Relaxed surfaces of NdIr4B4 (P42/n)

Miller indices refer to the conventional cell with roughly a = 7.6 Å, c = 4.0 Å. A slab's termination, or an adsorbate's site, needn't be the most stable one. Unless it was free, the lattice is the bulk crystal's, which may come from another functional.

A (110) slab with CH3 added as an adsorbate (32 B, 1 C, 3 H, 32 Ir and 8 Nd atoms), relaxed in RPBE with the first 46 atoms held:
76
Lattice="7.9967 0 0 0 10.9422 0 0 0 26.4622" pbc="T T F"
Nd 1.094 0.129 6.771
Nd 2.904 5.6 6.771
B 1.449 2.834 7.248
B 2.549 8.305 7.248
B 5.453 2.743 7.446
B 6.542 8.214 7.446
Ir 3.4 2.506 7.867
Ir 7.476 2.505 7.9
Ir 0.599 7.977 7.867
Ir 4.519 7.976 7.9
B 3.434 0.616 8.687
B 0.564 6.087 8.687
Ir 1.426 4.196 8.915
Ir 2.572 9.667 8.915
B 7.46 0.711 8.969
Ir 5.394 4.199 9.048
B 4.535 6.182 8.969
Ir 6.601 9.67 9.048
Ir 5.41 1.269 9.389
B 7.422 4.766 9.41
Ir 6.585 6.74 9.389
B 4.573 10.237 9.41
Ir 1.482 1.26 9.622
B 3.401 4.832 9.627
Ir 2.516 6.731 9.622
B 0.597 10.303 9.627
Ir 3.404 3.039 10.746
Ir 7.448 2.997 10.707
Ir 0.594 8.51 10.746
Ir 4.547 8.468 10.707
B 5.4 2.335 11.232
B 6.595 7.806 11.232
B 1.45 2.397 11.394
B 2.548 7.868 11.394
Nd 0.942 5.424 11.939
Nd 3.056 10.895 11.939
Nd 7.054 0.047 12.023
Nd 4.941 5.518 12.023
B 6.547 3.074 12.568
B 5.448 8.545 12.568
B 2.596 3.136 12.73
B 1.402 8.607 12.73
Ir 4.593 2.432 13.217
Ir 7.402 7.903 13.217
Ir 0.548 2.474 13.256
Ir 3.45 7.945 13.256
Ir 6.519 4.218 14.333
Ir 5.473 9.69 14.334
B 4.598 0.654 14.364
B 7.4 6.115 14.355
B 0.562 0.721 14.59
Ir 2.589 4.212 14.569
B 3.421 6.182 14.56
Ir 1.404 9.679 14.579
Ir 2.598 1.275 14.895
Ir 1.395 6.756 14.903
B 0.53 4.782 15.038
Ir 5.418 6.756 15.046
B 3.455 10.232 14.986
Ir 6.57 1.3 15.08
B 4.571 4.85 15.27
B 7.424 10.342 15.296
Ir 0.509 2.984 16.064
Ir 4.626 2.976 16.119
Ir 3.467 8.431 16.052
Ir 7.387 8.444 16.092
B 2.557 2.779 16.467
B 1.443 8.216 16.503
B 5.435 8.122 16.71
B 6.568 2.363 17.046
Nd 6.758 5.235 17.2
Nd 5.063 10.846 17.201
H 7.447 0.857 18.61
C 6.752 1.719 18.57
H 5.824 1.463 19.144
H 7.23 2.47 19.219

A (110) slab with CH3 added as an adsorbate (32 B, 1 C, 3 H, 32 Ir and 8 Nd atoms), relaxed in RPBE with the first 46 atoms held:
76
Lattice="7.9967 0 0 0 10.9422 0 0 0 26.4622" pbc="T T F"
Nd 1.094 0.129 6.771
Nd 2.904 5.6 6.771
B 1.449 2.834 7.248
B 2.549 8.305 7.248
B 5.453 2.743 7.446
B 6.542 8.214 7.446
Ir 3.4 2.506 7.867
Ir 7.476 2.505 7.9
Ir 0.599 7.977 7.867
Ir 4.519 7.976 7.9
B 3.434 0.616 8.687
B 0.564 6.087 8.687
Ir 1.426 4.196 8.915
Ir 2.572 9.667 8.915
B 7.46 0.711 8.969
Ir 5.394 4.199 9.048
B 4.535 6.182 8.969
Ir 6.601 9.67 9.048
Ir 5.41 1.269 9.389
B 7.422 4.766 9.41
Ir 6.585 6.74 9.389
B 4.573 10.237 9.41
Ir 1.482 1.26 9.622
B 3.401 4.832 9.627
Ir 2.516 6.731 9.622
B 0.597 10.303 9.627
Ir 3.404 3.039 10.746
Ir 7.448 2.997 10.707
Ir 0.594 8.51 10.746
Ir 4.547 8.468 10.707
B 5.4 2.335 11.232
B 6.595 7.806 11.232
B 1.45 2.397 11.394
B 2.548 7.868 11.394
Nd 0.942 5.424 11.939
Nd 3.056 10.895 11.939
Nd 7.054 0.047 12.023
Nd 4.941 5.518 12.023
B 6.547 3.074 12.568
B 5.448 8.545 12.568
B 2.596 3.136 12.73
B 1.402 8.607 12.73
Ir 4.593 2.432 13.217
Ir 7.402 7.903 13.217
Ir 0.548 2.474 13.256
Ir 3.45 7.945 13.256
B 4.573 0.631 14.347
Ir 6.523 4.216 14.335
B 7.415 6.107 14.311
Ir 5.465 9.67 14.376
B 0.567 0.702 14.547
B 3.424 6.184 14.527
Ir 2.587 4.218 14.576
Ir 1.395 9.661 14.559
Ir 2.589 1.273 14.913
Ir 6.558 1.273 15.028
B 0.542 4.759 15.002
Ir 1.376 6.758 14.962
Ir 5.453 6.756 15.019
B 3.437 10.246 15.042
B 7.412 10.288 15.133
B 4.57 4.866 15.265
Ir 0.521 2.954 16.057
Ir 4.6 2.972 16.09
Ir 3.471 8.43 16.064
Ir 7.389 8.562 16.342
B 2.549 2.738 16.511
B 1.478 8.174 16.522
B 6.547 2.619 16.703
B 5.387 8.031 16.699
Nd 6.877 5.319 17.179
Nd 5.154 10.797 17.22
H 7.671 10.752 18.033
C 7.551 9.658 18.203
H 0.453 9.372 18.764
H 6.716 9.478 18.918

A (110) slab with CH3 added as an adsorbate (32 B, 1 C, 3 H, 32 Ir and 8 Nd atoms), relaxed in RPBE with the first 46 atoms held:
76
Lattice="7.9967 0 0 0 10.9422 0 0 0 26.4622" pbc="T T F"
Nd 1.094 0.129 6.771
Nd 2.904 5.6 6.771
B 1.449 2.834 7.248
B 2.549 8.305 7.248
B 5.453 2.743 7.446
B 6.542 8.214 7.446
Ir 3.4 2.506 7.867
Ir 7.476 2.505 7.9
Ir 0.599 7.977 7.867
Ir 4.519 7.976 7.9
B 3.434 0.616 8.687
B 0.564 6.087 8.687
Ir 1.426 4.196 8.915
Ir 2.572 9.667 8.915
B 7.46 0.711 8.969
Ir 5.394 4.199 9.048
B 4.535 6.182 8.969
Ir 6.601 9.67 9.048
Ir 5.41 1.269 9.389
B 7.422 4.766 9.41
Ir 6.585 6.74 9.389
B 4.573 10.237 9.41
Ir 1.482 1.26 9.622
B 3.401 4.832 9.627
Ir 2.516 6.731 9.622
B 0.597 10.303 9.627
Ir 3.404 3.039 10.746
Ir 7.448 2.997 10.707
Ir 0.594 8.51 10.746
Ir 4.547 8.468 10.707
B 5.4 2.335 11.232
B 6.595 7.806 11.232
B 1.45 2.397 11.394
B 2.548 7.868 11.394
Nd 0.942 5.424 11.939
Nd 3.056 10.895 11.939
Nd 7.054 0.047 12.023
Nd 4.941 5.518 12.023
B 6.547 3.074 12.568
B 5.448 8.545 12.568
B 2.596 3.136 12.73
B 1.402 8.607 12.73
Ir 4.593 2.432 13.217
Ir 7.402 7.903 13.217
Ir 0.548 2.474 13.256
Ir 3.45 7.945 13.256
Ir 6.529 4.209 14.344
Ir 5.467 9.688 14.329
B 4.589 0.649 14.36
B 7.395 6.117 14.372
B 0.568 0.704 14.554
Ir 2.579 4.207 14.579
B 3.426 6.168 14.559
Ir 1.416 9.676 14.577
Ir 2.593 1.279 14.899
Ir 1.401 6.753 14.892
Ir 6.569 1.275 15.044
B 0.528 4.785 15.047
B 3.46 10.249 15.011
Ir 5.415 6.745 15.051
B 4.572 4.85 15.279
B 7.424 10.318 15.26
Ir 0.518 2.963 16.045
Ir 4.589 2.952 16.071
Ir 3.479 8.447 16.055
Ir 7.392 8.433 16.074
B 2.538 2.744 16.5
B 1.45 8.215 16.486
B 6.542 2.652 16.687
B 5.449 8.09 16.701
Nd 5.144 10.785 17.219
Nd 6.858 5.324 17.477
C 6.532 5.387 19.921
H 5.469 5.544 20.185
H 6.858 4.456 20.419
H 7.105 6.217 20.377

A (110) slab (32 B, 32 Ir and 8 Nd atoms), relaxed in RPBE with the first 46 atoms held:
72
Lattice="7.9967 0 0 0 10.9422 0 0 0 26.4622" pbc="T T F"
Nd 1.094 0.129 6.771
Nd 2.904 5.6 6.771
B 1.449 2.834 7.248
B 2.549 8.305 7.248
B 5.453 2.743 7.446
B 6.542 8.214 7.446
Ir 3.4 2.506 7.867
Ir 7.476 2.505 7.9
Ir 0.599 7.977 7.867
Ir 4.519 7.976 7.9
B 3.434 0.616 8.687
B 0.564 6.087 8.687
Ir 1.426 4.196 8.915
Ir 2.572 9.667 8.915
B 7.46 0.711 8.969
Ir 5.394 4.199 9.048
B 4.535 6.182 8.969
Ir 6.601 9.67 9.048
Ir 5.41 1.269 9.389
B 7.422 4.766 9.41
Ir 6.585 6.74 9.389
B 4.573 10.237 9.41
Ir 1.482 1.26 9.622
B 3.401 4.832 9.627
Ir 2.516 6.731 9.622
B 0.597 10.303 9.627
Ir 3.404 3.039 10.746
Ir 7.448 2.997 10.707
Ir 0.594 8.51 10.746
Ir 4.547 8.468 10.707
B 5.4 2.335 11.232
B 6.595 7.806 11.232
B 1.45 2.397 11.394
B 2.548 7.868 11.394
Nd 0.942 5.424 11.939
Nd 3.056 10.895 11.939
Nd 7.054 0.047 12.023
Nd 4.941 5.518 12.023
B 6.547 3.074 12.568
B 5.448 8.545 12.568
B 2.596 3.136 12.73
B 1.402 8.607 12.73
Ir 4.593 2.432 13.217
Ir 7.402 7.903 13.217
Ir 0.548 2.474 13.256
Ir 3.45 7.945 13.256
B 4.593 0.639 14.337
Ir 6.519 4.213 14.338
B 7.405 6.111 14.341
Ir 5.48 9.682 14.341
B 0.573 0.704 14.556
Ir 2.59 4.2 14.577
B 3.424 6.176 14.555
Ir 1.411 9.674 14.574
Ir 2.601 1.274 14.916
Ir 1.398 6.746 14.915
Ir 6.569 1.274 15.048
B 0.539 4.766 15.004
Ir 5.425 6.747 15.041
B 3.459 10.231 14.987
B 4.569 4.852 15.263
B 7.43 10.324 15.279
Ir 0.523 2.967 16.061
Ir 4.604 2.968 16.098
Ir 3.477 8.438 16.062
Ir 7.398 8.434 16.094
B 2.551 2.737 16.513
B 1.453 8.205 16.518
B 6.554 2.629 16.713
B 5.447 8.117 16.708
Nd 6.873 5.337 17.188
Nd 5.07 10.829 17.19
